Relaxed point defects in GeGa2Te2 (P-3m1)

Each is one defect in a periodic cell, named by the atoms that it adds and removes. Nearby atoms may have rearranged, and its site needn't be the most stable one. Unless it was free, the lattice is the bulk crystal's, which may come from another functional.

Te in place of one Ga atom (Ga27Ge14Te29, charge -3), loosely relaxed in r2SCAN+rVV10:
70
Lattice="8.1242 7.0358 0 10.1552 -3.5179 0 4.0621 0 -20.1169" pbc="T T T"
Ge 10.159 -1.163 -19.721
Ge 14.231 -1.173 -19.665
Ge 12.192 2.339 -19.719
Ge 16.261 2.348 -19.696
Ge 20.309 2.346 -19.673
Ge 8.13 2.352 -19.717
Ge 14.233 5.868 -19.679
Ga 10.157 -1.162 -17.294
Ga 12.19 2.324 -17.3
Ga 16.269 2.33 -17.268
Ga 8.143 2.354 -17.284
Ga 14.257 -1.166 -17.227
Ga 20.315 2.354 -17.237
Ga 14.248 5.865 -17.24
Te 4.078 -0.019 -15.994
Te 8.161 0.018 -16.005
Te 12.193 -0.013 -16.02
Te 16.295 -0.001 -15.976
Te 10.186 3.492 -16.021
Te 14.226 3.475 -16.042
Te 18.27 3.538 -16.008
Te 9.758 5.728 -13.064
Te 14.58 5.665 -13.12
Te 14.221 -1.094 -12.767
Te 10.211 -1.132 -12.463
Te 12.135 2.393 -12.48
Te 8.14 2.361 -12.407
Te 16.09 2.36 -12.251
Ga 7.966 -0.078 -11.446
Ga 12.338 -0.056 -11.358
Ga 18.335 3.446 -11.417
Ga 16.134 -0.116 -11.325
Ga 10.252 3.829 -11.312
Ga 13.967 3.865 -11.241
Te 4.221 -0.711 -10.678
Ga 7.96 -0.136 -9.009
Ga 18.385 3.435 -8.974
Ga 12.25 -0.095 -8.934
Ga 6.03 3.354 -8.89
Ga 10.205 3.543 -8.889
Ga 14.121 3.497 -8.828
Ga 4.063 -0.188 -8.259
Te 10.094 1.056 -7.847
Te 8.092 4.609 -7.657
Te 16.288 4.578 -7.695
Te 14.215 1.081 -7.578
Te 12.083 -2.359 -7.446
Te 6.195 1.103 -7.384
Te 12.141 4.4 -7.217
Te 4.055 0.023 -4.08
Te 8.143 0.005 -4.08
Te 12.192 0.03 -4.097
Te 10.123 3.524 -4.06
Te 18.272 3.527 -4.088
Te 6.102 3.559 -4.086
Te 14.235 3.553 -4.062
Ga 8.143 -2.336 -2.791
Ga 2.018 1.189 -2.827
Ga 6.103 1.188 -2.844
Ga 10.164 1.166 -2.804
Ga 14.221 1.187 -2.824
Ga 8.117 4.709 -2.786
Ga 12.171 4.694 -2.829
Ge 8.145 -2.322 -0.366
Ge 2.039 1.197 -0.392
Ge 6.103 1.201 -0.419
Ge 10.176 1.186 -0.38
Ge 14.231 1.201 -0.399
Ge 8.137 4.723 -0.36
Ge 12.196 4.711 -0.398

Te in place of one Ga atom (Ga27Ge14Te29, charge -2, atomic moments summing to 0.6 μB), loosely relaxed in r2SCAN+rVV10:
70
Lattice="8.1242 7.0358 0 10.1552 -3.5179 0 4.0621 0 -20.1169" pbc="T T T"
Ge 10.155 -1.178 -19.712
Ge 14.223 -1.176 -19.67
Ge 8.127 2.344 -19.716
Ge 12.182 2.328 -19.711
Ge 16.255 2.337 -19.702
Ge 20.304 2.339 -19.682
Ge 14.223 5.858 -19.69
Ga 10.179 -1.166 -17.288
Ga 12.196 2.33 -17.292
Ga 16.269 2.333 -17.276
Ga 8.142 2.353 -17.29
Ga 20.319 2.353 -17.251
Ga 14.237 5.857 -17.258
Ga 14.25 -1.163 -17.238
Te 4.078 -0.014 -16.004
Te 8.156 0.007 -16.037
Te 12.191 -0.012 -16.01
Te 16.29 -0.004 -15.99
Te 10.175 3.499 -16.025
Te 14.221 3.475 -16.04
Te 18.273 3.523 -16.013
Te 14.639 5.603 -13.105
Te 14.22 -1.051 -12.789
Te 9.992 5.834 -12.774
Te 10.238 -1.145 -12.481
Te 8.108 2.309 -12.468
Te 12.123 2.382 -12.486
Te 16.181 2.302 -12.366
Ga 8.013 -0.125 -11.433
Ga 12.339 -0.059 -11.352
Ga 16.144 -0.127 -11.321
Ga 18.299 3.48 -11.348
Ga 10.14 3.65 -11.307
Ga 14.059 3.756 -11.307
Te 4.288 -0.6 -10.747
Ga 7.989 -0.101 -8.991
Ga 12.241 -0.05 -8.932
Ga 6.034 3.388 -8.893
Ga 14.142 3.539 -8.869
Ga 18.32 3.469 -8.915
Ga 10.177 3.556 -8.877
Ga 3.987 -0.133 -8.299
Te 10.096 1.09 -7.804
Te 14.216 1.136 -7.604
Te 8.078 4.623 -7.632
Te 16.249 4.624 -7.646
Te 12.054 -2.311 -7.438
Te 6.157 1.118 -7.425
Te 12.146 4.431 -7.265
Te 4.045 0.016 -4.077
Te 8.138 0 -4.076
Te 12.184 0.026 -4.083
Te 6.094 3.543 -4.079
Te 10.123 3.523 -4.064
Te 14.226 3.544 -4.065
Te 18.269 3.522 -4.072
Ga 8.128 -2.345 -2.794
Ga 2.014 1.182 -2.817
Ga 6.092 1.173 -2.839
Ga 10.154 1.169 -2.804
Ga 14.215 1.182 -2.823
Ga 8.112 4.698 -2.788
Ga 12.166 4.687 -2.828
Ge 8.141 -2.33 -0.371
Ge 2.032 1.19 -0.387
Ge 6.097 1.185 -0.414
Ge 10.166 1.181 -0.384
Ge 14.226 1.19 -0.402
Ge 8.127 4.707 -0.364
Ge 12.191 4.702 -0.397

Te in place of one Ge atom (Ga28Ge13Te29, charge +2), relaxed in r2SCAN+rVV10:
70
Lattice="8.1242 7.0358 0 10.1552 -3.5179 0 4.0621 0 -20.1169" pbc="T T T"
Ge 10.104 -1.152 -19.68
Te 14.216 -1.184 -19.7
Ge 8.169 2.347 -19.688
Ge 20.294 2.271 -19.681
Ge 12.141 2.366 -19.687
Ge 16.293 2.357 -19.681
Ge 14.205 5.787 -19.686
Ga 10.148 -1.198 -17.251
Ga 8.16 2.317 -17.26
Ga 20.287 2.326 -17.253
Ga 12.207 2.376 -17.26
Ga 16.255 2.363 -17.253
Ga 14.246 5.857 -17.258
Ga 14.228 -1.18 -16.985
Te 4.059 -0.071 -15.983
Te 8.13 -0.019 -15.995
Te 12.149 0.014 -15.987
Te 16.308 0.005 -15.984
Te 10.165 3.496 -15.994
Te 14.23 3.509 -15.995
Te 18.285 3.5 -15.985
Te 6.089 -1.166 -12.522
Te 10.151 -1.166 -12.537
Te 14.211 -1.168 -12.519
Te 8.121 2.362 -12.52
Te 12.177 2.357 -12.532
Te 16.238 2.357 -12.52
Te 10.149 5.869 -12.531
Ga 4.052 -0.011 -11.265
Ga 8.123 -0.003 -11.275
Ga 12.174 0 -11.272
Ga 16.24 -0.001 -11.262
Ga 10.152 3.515 -11.26
Ga 14.203 3.511 -11.262
Ga 18.275 3.515 -11.272
Ga 8.131 0.007 -8.859
Ga 12.192 0.004 -8.856
Ga 18.289 3.523 -8.855
Ga 4.067 0.005 -8.848
Ga 6.1 3.518 -8.845
Ga 10.164 3.514 -8.843
Ga 14.221 3.521 -8.845
Te 12.19 -2.352 -7.59
Te 6.099 1.159 -7.591
Te 10.161 1.154 -7.59
Te 14.22 1.16 -7.592
Te 8.13 4.683 -7.594
Te 12.189 4.683 -7.589
Te 16.256 4.685 -7.6
Te 4.062 0.007 -4.12
Te 8.105 0.014 -4.118
Te 12.181 0.014 -4.123
Te 6.079 3.529 -4.123
Te 10.144 3.548 -4.119
Te 14.191 3.527 -4.12
Te 18.268 3.52 -4.127
Ga 8.112 -2.347 -2.921
Ga 2.015 1.171 -2.922
Ga 6.076 1.184 -2.861
Ga 10.142 1.176 -2.919
Ga 14.212 1.173 -2.868
Ga 8.1 4.682 -2.866
Ga 12.171 4.694 -2.858
Ge 7.918 -2.463 -0.486
Ge 2.232 1.052 -0.491
Ge 10.16 1.424 -0.491
Ge 6.108 1.18 -0.432
Ge 14.207 1.167 -0.437
Ge 8.113 4.707 -0.437
Ge 12.189 4.7 -0.426

Te in place of one Ge atom (Ga28Ge13Te29, charge +1, atomic moments summing to 0.6 μB), relaxed in r2SCAN+rVV10:
70
Lattice="8.1242 7.0358 0 10.1552 -3.5179 0 4.0621 0 -20.1169" pbc="T T T"
Ge 10.112 -1.155 -19.688
Te 14.207 -1.188 -19.696
Ge 8.163 2.34 -19.696
Ge 16.288 2.349 -19.683
Ge 20.293 2.299 -19.693
Ge 12.145 2.37 -19.695
Ge 14.208 5.789 -19.698
Ga 10.168 -1.195 -17.251
Ga 8.134 2.323 -17.262
Ga 20.311 2.339 -17.256
Ga 12.204 2.353 -17.263
Ga 14.228 5.857 -17.266
Ga 16.253 2.329 -17.249
Ga 14.208 -1.206 -16.938
Te 8.124 -0.029 -16.018
Te 10.162 3.491 -16.019
Te 14.231 3.503 -16.012
Te 18.288 3.493 -15.999
Te 4.069 -0.129 -15.914
Te 12.115 0.04 -15.929
Te 16.32 0.005 -15.93
Te 6.091 -1.166 -12.519
Te 10.149 -1.166 -12.53
Te 14.208 -1.162 -12.527
Te 8.12 2.355 -12.519
Te 12.181 2.366 -12.53
Te 16.24 2.36 -12.529
Te 10.145 5.867 -12.521
Ga 4.053 -0.005 -11.269
Ga 8.122 -0.004 -11.266
Ga 12.174 0.006 -11.275
Ga 16.24 0.003 -11.27
Ga 10.15 3.511 -11.256
Ga 14.21 3.51 -11.26
Ga 18.27 3.514 -11.265
Ga 4.067 0.002 -8.855
Ga 8.134 0.009 -8.853
Ga 12.186 0.005 -8.859
Ga 6.101 3.519 -8.855
Ga 10.165 3.517 -8.841
Ga 14.217 3.522 -8.846
Ga 18.289 3.524 -8.85
Te 12.197 -2.351 -7.59
Te 6.097 1.162 -7.596
Te 10.162 1.16 -7.582
Te 14.22 1.158 -7.599
Te 8.13 4.682 -7.592
Te 12.19 4.685 -7.584
Te 16.251 4.684 -7.597
Te 4.087 -0.009 -4.145
Te 8.108 0.037 -4.123
Te 12.188 0.018 -4.107
Te 6.08 3.533 -4.12
Te 14.182 3.526 -4.14
Te 18.275 3.515 -4.132
Te 10.148 3.577 -4.148
Ga 8.114 -2.337 -2.946
Ga 2.039 1.158 -2.929
Ga 6.071 1.185 -2.856
Ga 10.147 1.206 -2.924
Ga 14.221 1.187 -2.854
Ga 8.108 4.681 -2.861
Ga 12.174 4.691 -2.849
Ge 7.899 -2.459 -0.527
Ge 2.227 1.045 -0.508
Ge 10.152 1.428 -0.507
Ge 6.108 1.182 -0.425
Ge 14.208 1.167 -0.424
Ge 8.107 4.713 -0.43
Ge 12.191 4.689 -0.41

Ge in place of one Ga atom (Ga63Ge33Te64, charge +1), relaxed in r2SCAN+rVV10:
160
Lattice="16.2484 0 0 8.1242 14.0715 0 0 0 20.1169" pbc="T T T"
Ge 16.25 2.341 0.303
Ge 4.079 2.347 0.394
Ge 8.125 2.348 0.405
Ge 12.17 2.349 0.394
Ge 6.096 5.861 0.404
Ge 10.148 5.861 0.405
Ge 14.2 5.873 0.393
Ge 18.292 5.872 0.396
Ge 8.125 9.368 0.405
Ge 12.181 9.374 0.405
Ge 16.248 9.379 0.406
Ge 20.316 9.373 0.405
Ge 10.159 12.873 0.393
Ge 14.219 12.895 0.404
Ge 18.281 12.894 0.405
Ge 22.342 12.875 0.393
Ga 4.095 2.311 2.816
Ga 8.124 2.329 2.834
Ga 12.149 2.311 2.816
Ge 16.247 2.333 2.78
Ga 6.092 5.852 2.831
Ga 10.149 5.853 2.832
Ga 14.217 5.896 2.815
Ga 18.274 5.895 2.818
Ga 8.12 9.366 2.832
Ga 12.192 9.376 2.834
Ga 16.248 9.389 2.833
Ga 20.302 9.374 2.833
Ga 10.194 12.865 2.816
Ga 14.232 12.88 2.832
Ga 18.263 12.881 2.831
Ga 22.3 12.866 2.815
Te 16.247 0.012 4.044
Te 14.236 3.499 4.049
Te 6.087 3.51 4.099
Te 10.159 3.513 4.1
Te 18.258 3.498 4.052
Te 4.061 7.022 4.099
Te 8.12 7.025 4.096
Te 12.183 7.022 4.098
Te 16.246 7.037 4.092
Te 6.095 10.546 4.101
Te 10.147 10.544 4.1
Te 14.216 10.544 4.102
Te 18.282 10.546 4.102
Te 12.194 14.057 4.091
Te 16.247 14.066 4.101
Te 20.302 14.058 4.091
Te 4.061 2.346 7.589
Te 8.126 2.343 7.59
Te 12.191 2.346 7.588
Te 16.25 2.343 7.601
Te 6.097 5.861 7.589
Te 10.156 5.861 7.589
Te 14.218 5.857 7.591
Te 18.282 5.857 7.591
Te 8.127 9.376 7.59
Te 12.188 9.377 7.591
Te 16.25 9.378 7.592
Te 20.314 9.378 7.592
Te 10.153 12.897 7.591
Te 14.219 12.897 7.591
Te 18.282 12.897 7.591
Te 22.347 12.897 7.59
Ga 4.063 0 8.849
Ga 12.189 0.001 8.848
Ga 16.25 7.034 8.849
Ga 8.126 0 8.853
Ga 2.035 3.518 8.861
Ga 6.096 3.519 8.851
Ga 10.157 3.519 8.851
Ga 14.216 3.518 8.861
Ga 4.067 7.034 8.851
Ga 8.126 7.034 8.852
Ga 12.185 7.034 8.852
Ga 6.097 10.551 8.852
Ga 10.156 10.551 8.852
Ga 14.218 10.553 8.853
Ga 18.282 10.553 8.853
Ga 8.126 14.069 8.861
Ga 4.058 0.001 11.266
Ga 8.123 0 11.268
Ga 12.189 0.001 11.265
Ga 2.03 3.519 11.276
Ga 6.09 3.519 11.267
Ga 10.156 3.519 11.267
Ga 14.215 3.519 11.276
Ga 4.06 7.034 11.267
Ga 8.123 7.036 11.267
Ga 12.185 7.035 11.268
Ga 16.247 7.033 11.266
Ga 6.093 10.555 11.268
Ga 10.153 10.555 11.268
Ga 14.216 10.554 11.269
Ga 18.278 10.554 11.268
Ga 8.123 14.07 11.276
Te 2.03 1.174 12.533
Te 6.09 1.175 12.526
Te 10.157 1.175 12.525
Te 14.216 1.174 12.534
Te 4.062 4.693 12.534
Te 8.123 4.692 12.525
Te 12.183 4.694 12.534
Te 16.247 4.693 12.534
Te 6.091 8.211 12.526
Te 10.153 8.211 12.528
Te 14.217 8.209 12.526
Te 18.277 8.209 12.526
Te 8.123 11.725 12.534
Te 12.184 11.73 12.527
Te 16.247 11.728 12.53
Te 20.31 11.73 12.527
Te 0.005 0.006 16.039
Te 8.128 0 16.032
Te 6.095 3.523 16.031
Te 10.157 3.523 16.032
Te 14.221 3.522 16.039
Te 18.28 3.522 16.04
Te 4.066 7.04 16.031
Te 8.126 7.04 16.034
Te 12.188 7.04 16.03
Te 6.099 10.557 16.031
Te 10.159 10.556 16.031
Te 14.224 10.56 16.028
Te 18.28 10.561 16.029
Te 4.068 0.002 16.051
Te 12.189 0.002 16.053
Te 16.251 7.038 16.053
Ga 2.032 1.18 17.288
Ga 6.106 1.184 17.291
Ga 10.151 1.183 17.292
Ga 14.228 1.181 17.288
Ga 4.07 4.7 17.288
Ga 8.126 4.697 17.289
Ga 12.184 4.699 17.288
Ga 16.251 4.688 17.29
Ga 6.097 8.214 17.29
Ga 10.157 8.212 17.289
Ga 14.212 8.219 17.289
Ga 18.291 8.22 17.29
Ga 8.13 11.726 17.287
Ga 12.191 11.721 17.29
Ga 16.253 11.731 17.295
Ga 20.316 11.72 17.291
Ge 2.063 1.148 19.726
Ge 6.106 1.165 19.719
Ge 10.147 1.165 19.719
Ge 14.19 1.151 19.726
Ge 4.07 4.691 19.717
Ge 8.124 4.688 19.717
Ge 12.177 4.692 19.716
Ge 16.248 4.723 19.729
Ge 6.097 8.202 19.719
Ge 10.156 8.202 19.717
Ge 14.218 8.218 19.716
Ge 18.282 8.217 19.718
Ge 8.127 11.709 19.716
Ge 12.199 11.715 19.717
Ge 16.252 11.723 19.725
Ge 20.305 11.715 19.719

One interstitial Ge atom (Ga64Ge33Te64, charge +2), relaxed in r2SCAN+rVV10:
161
Lattice="16.2484 0 0 8.1242 14.0715 0 0 0 20.1169" pbc="T T T"
Ge 4.066 2.335 0.403
Ge 8.119 2.337 0.4
Ge 12.179 2.336 0.356
Ge 16.255 2.333 0.355
Ge 6.092 5.847 0.406
Ge 14.218 5.834 0.38
Ge 18.285 5.85 0.405
Ge 10.148 5.851 0.404
Ge 8.122 9.359 0.403
Ge 12.181 9.364 0.406
Ge 16.255 9.363 0.407
Ge 20.314 9.357 0.402
Ge 10.145 12.889 0.379
Ge 14.219 12.892 0.404
Ge 18.299 12.893 0.378
Ge 22.342 12.876 0.354
Ga 4.058 2.329 2.831
Ga 8.109 2.33 2.827
Ga 12.134 2.357 2.774
Ga 16.286 2.356 2.773
Ga 6.083 5.841 2.833
Ga 10.137 5.846 2.832
Ga 18.275 5.847 2.833
Ga 14.208 5.969 2.811
Ga 8.113 9.354 2.83
Ga 12.181 9.366 2.836
Ga 16.233 9.365 2.835
Ga 20.303 9.353 2.829
Ga 10.255 12.816 2.81
Ga 18.161 12.811 2.806
Ga 22.336 12.83 2.772
Ga 14.208 12.871 2.832
Te 14.213 3.504 4.023
Te 8.119 14.059 4.021
Te 20.311 14.062 4.028
Te 2.027 3.502 4.101
Te 6.085 3.498 4.096
Te 10.143 3.501 4.099
Te 4.055 7.016 4.096
Te 8.112 7.017 4.097
Te 12.165 7.024 4.111
Te 16.25 7.027 4.112
Te 6.084 10.534 4.097
Te 10.145 10.521 4.112
Te 14.209 10.535 4.102
Te 18.273 10.521 4.109
Te 12.192 14.057 4.108
Te 16.23 14.058 4.102
Ge 14.2 1.153 5.829
Te 4.073 2.334 7.584
Te 8.112 2.334 7.577
Te 6.095 5.862 7.583
Te 10.158 5.87 7.574
Te 14.219 5.86 7.598
Te 18.28 5.869 7.576
Te 8.138 9.379 7.575
Te 12.19 9.377 7.597
Te 16.248 9.376 7.6
Te 20.304 9.376 7.575
Te 10.16 12.894 7.597
Te 14.22 12.894 7.596
Te 18.279 12.896 7.597
Te 12.191 2.334 7.669
Te 16.246 2.34 7.659
Te 22.343 12.904 7.675
Ga 4.069 7.033 8.848
Ga 8.121 7.035 8.848
Ga 6.095 3.524 8.855
Ga 2.129 3.572 8.876
Ga 10.053 3.572 8.872
Ga 14.222 3.56 8.92
Ga 12.186 7.036 8.865
Ga 16.255 7.035 8.867
Ga 6.095 10.437 8.874
Ga 10.165 10.547 8.867
Ga 18.279 10.547 8.863
Ga 14.22 10.551 8.867
Ga 20.265 14.043 8.93
Ga 8.175 14.052 8.92
Ga 12.198 14.064 8.868
Ga 16.244 14.067 8.867
Ga 6.088 3.498 11.269
Ga 10.168 3.493 11.293
Ga 14.212 3.504 11.329
Ga 18.257 3.493 11.295
Ga 8.128 7.028 11.263
Ga 12.184 7.023 11.279
Ga 16.24 7.022 11.281
Ga 20.297 7.031 11.262
Ga 10.158 10.539 11.281
Ga 14.212 10.538 11.28
Ga 18.267 10.539 11.278
Ga 22.336 10.563 11.295
Ga 8.128 14.054 11.329
Ga 12.188 14.053 11.283
Ga 16.238 14.054 11.282
Ga 20.296 14.055 11.34
Te 6.09 1.163 12.539
Te 4.058 4.683 12.514
Te 8.122 4.68 12.516
Te 6.09 8.199 12.512
Te 10.153 8.195 12.535
Te 14.212 8.196 12.542
Te 18.275 8.196 12.533
Te 12.185 11.712 12.544
Te 16.243 11.713 12.542
Te 2.04 1.161 12.555
Te 10.137 1.164 12.558
Te 14.216 1.156 12.566
Te 12.176 4.683 12.554
Te 16.249 4.682 12.554
Te 8.124 11.703 12.553
Te 20.301 11.702 12.556
Te 2.044 3.512 16.039
Te 6.105 3.514 16.033
Te 10.166 3.513 16.04
Te 14.228 3.516 16.035
Te 4.074 7.029 16.033
Te 8.136 7.03 16.032
Te 12.2 7.038 16.035
Te 16.259 7.037 16.033
Te 6.107 10.545 16.037
Te 10.173 10.545 16.033
Te 18.286 10.544 16.034
Te 8.138 14.064 16.034
Te 12.202 14.063 16.032
Te 16.256 14.06 16.035
Te 20.32 14.064 16.034
Te 14.232 10.548 16.062
Ga 2.049 1.164 17.281
Ga 6.105 1.171 17.289
Ga 10.162 1.164 17.281
Ga 14.229 1.169 17.278
Ga 4.077 4.687 17.291
Ga 8.134 4.688 17.289
Ga 12.198 4.693 17.282
Ga 16.261 4.693 17.281
Ga 6.106 8.199 17.289
Ga 10.165 8.202 17.291
Ga 14.231 8.196 17.3
Ga 18.294 8.201 17.292
Ga 8.142 11.717 17.281
Ga 12.194 11.726 17.295
Ga 16.271 11.724 17.301
Ga 20.319 11.717 17.279
Ge 2.047 1.165 19.709
Ge 6.096 1.165 19.719
Ge 10.145 1.168 19.709
Ge 14.219 1.161 19.705
Ge 4.068 4.681 19.721
Ge 8.124 4.682 19.719
Ge 12.177 4.688 19.711
Ge 16.264 4.686 19.709
Ge 6.097 8.189 19.718
Ge 10.157 8.196 19.721
Ge 14.221 8.2 19.734
Ge 18.285 8.194 19.722
Ge 8.129 11.698 19.709
Ge 12.195 11.713 19.729
Ge 16.252 11.714 19.736
Ge 20.316 11.696 19.706

One interstitial Ga atom (Ga65Ge32Te64, charge +1), relaxed in r2SCAN+rVV10:
161
Lattice="16.2484 0 0 8.1242 14.0715 0 0 0 20.1169" pbc="T T T"
Ge 4.059 2.339 0.371
Ge 8.12 2.341 0.403
Ge 12.176 2.344 0.402
Ge 16.235 2.342 0.37
Ge 6.09 5.858 0.404
Ge 10.149 5.858 0.405
Ge 14.208 5.86 0.404
Ge 18.272 5.863 0.368
Ge 8.119 9.37 0.4
Ge 12.181 9.372 0.401
Ge 16.243 9.375 0.4
Ge 20.306 9.376 0.399
Ge 10.147 12.886 0.369
Ge 14.217 12.888 0.367
Ge 18.275 12.896 0.398
Ge 22.331 12.891 0.37
Ga 8.12 2.335 2.832
Ga 12.173 2.337 2.83
Ga 4.082 2.35 2.791
Ga 16.213 2.352 2.79
Ga 6.089 5.852 2.833
Ga 10.146 5.851 2.835
Ga 14.205 5.852 2.833
Ga 18.273 5.937 2.792
Ga 8.116 9.363 2.829
Ga 12.178 9.364 2.83
Ga 16.243 9.37 2.83
Ga 20.3 9.372 2.828
Ga 14.286 12.845 2.791
Ga 22.264 12.847 2.795
Ga 10.148 12.853 2.789
Ga 18.273 12.881 2.827
Te 18.273 3.539 4.019
Te 12.206 14.046 4.016
Te 24.35 14.051 4.024
Te 6.085 3.506 4.096
Te 10.148 3.508 4.097
Te 14.21 3.506 4.095
Te 8.116 7.025 4.098
Te 12.179 7.026 4.098
Te 16.239 7.028 4.095
Te 20.305 7.031 4.092
Te 6.085 10.54 4.093
Te 10.147 10.543 4.093
Te 14.211 10.54 4.094
Te 18.273 10.543 4.094
Te 16.248 14.059 4.092
Te 20.299 14.061 4.091
Ga 2.035 1.172 5.872
Te 8.139 2.348 7.624
Te 12.19 2.349 7.62
Te 6.104 5.868 7.62
Te 10.164 5.865 7.612
Te 14.225 5.867 7.62
Te 18.291 5.863 7.616
Te 8.131 9.376 7.619
Te 12.195 9.38 7.621
Te 16.254 9.382 7.616
Te 20.321 9.383 7.616
Te 14.226 12.902 7.615
Te 18.286 12.902 7.617
Te 22.351 12.903 7.614
Te 4.097 2.361 7.71
Te 16.233 2.362 7.722
Te 10.166 12.866 7.721
Ga 8.136 0.001 8.887
Ga 12.194 0.001 8.883
Ga 10.167 3.528 8.887
Ga 6.182 3.566 8.935
Ga 14.147 3.565 8.935
Ga 18.294 3.563 8.941
Ga 4.072 7.043 8.885
Ga 8.138 7.035 8.884
Ga 12.192 7.036 8.884
Ga 16.261 7.042 8.883
Ga 10.161 10.464 8.937
Ga 6.101 10.558 8.883
Ga 14.229 10.557 8.884
Ga 18.289 10.557 8.882
Ga 12.233 14.056 8.939
Ga 24.348 14.052 8.939
Ga 2.037 3.53 11.35
Ga 6.103 3.521 11.35
Ga 10.162 3.519 11.303
Ga 14.213 3.522 11.35
Ga 4.069 7.038 11.3
Ga 8.132 7.034 11.301
Ga 12.192 7.032 11.302
Ga 16.257 7.04 11.298
Ga 10.16 10.541 11.35
Ga 6.096 10.552 11.298
Ga 14.228 10.552 11.299
Ga 18.286 10.554 11.297
Ga 8.119 14.065 11.348
Ga 12.202 14.064 11.347
Ga 16.258 14.07 11.301
Ga 20.315 14.069 11.299
Te 2.039 1.173 12.58
Te 6.112 1.17 12.586
Te 10.165 1.174 12.56
Te 14.21 1.172 12.588
Te 4.073 4.705 12.59
Te 8.144 4.7 12.58
Te 12.178 4.699 12.586
Te 16.248 4.706 12.585
Te 6.102 8.21 12.558
Te 10.162 8.19 12.582
Te 14.224 8.209 12.557
Te 18.288 8.211 12.559
Te 8.123 11.715 12.586
Te 12.201 11.714 12.585
Te 16.256 11.727 12.56
Te 20.317 11.727 12.558
Te 4.068 0.004 16.032
Te 8.132 0.003 16.023
Te 12.184 0.003 16.024
Te 16.246 0.003 16.032
Te 6.1 3.524 16.031
Te 10.158 3.523 16.032
Te 14.215 3.524 16.031
Te 18.282 3.526 16.034
Te 4.065 7.042 16.025
Te 8.126 7.039 16.032
Te 12.189 7.04 16.031
Te 16.25 7.045 16.026
Te 6.091 10.553 16.025
Te 10.157 10.553 16.031
Te 14.223 10.554 16.025
Te 18.281 10.556 16.008
Ga 2.033 1.178 17.282
Ga 6.106 1.177 17.281
Ga 10.158 1.179 17.288
Ga 14.211 1.177 17.282
Ga 4.07 4.702 17.283
Ga 8.13 4.697 17.292
Ga 12.187 4.699 17.291
Ga 16.247 4.703 17.282
Ga 6.096 8.212 17.288
Ga 10.158 8.21 17.29
Ga 14.22 8.213 17.288
Ga 18.284 8.222 17.278
Ga 8.122 11.726 17.28
Ga 12.193 11.726 17.28
Ga 16.259 11.728 17.277
Ga 20.306 11.728 17.276
Ge 2.024 1.167 19.708
Ge 6.098 1.169 19.708
Ge 10.151 1.17 19.716
Ge 14.202 1.171 19.707
Ge 4.065 4.691 19.709
Ge 8.122 4.686 19.72
Ge 12.181 4.689 19.719
Ge 16.236 4.693 19.708
Ge 6.09 8.202 19.716
Ge 10.153 8.201 19.718
Ge 14.215 8.204 19.717
Ge 18.277 8.215 19.705
Ge 8.116 11.711 19.706
Ge 12.184 11.712 19.706
Ge 16.257 11.717 19.704
Ge 20.298 11.717 19.703
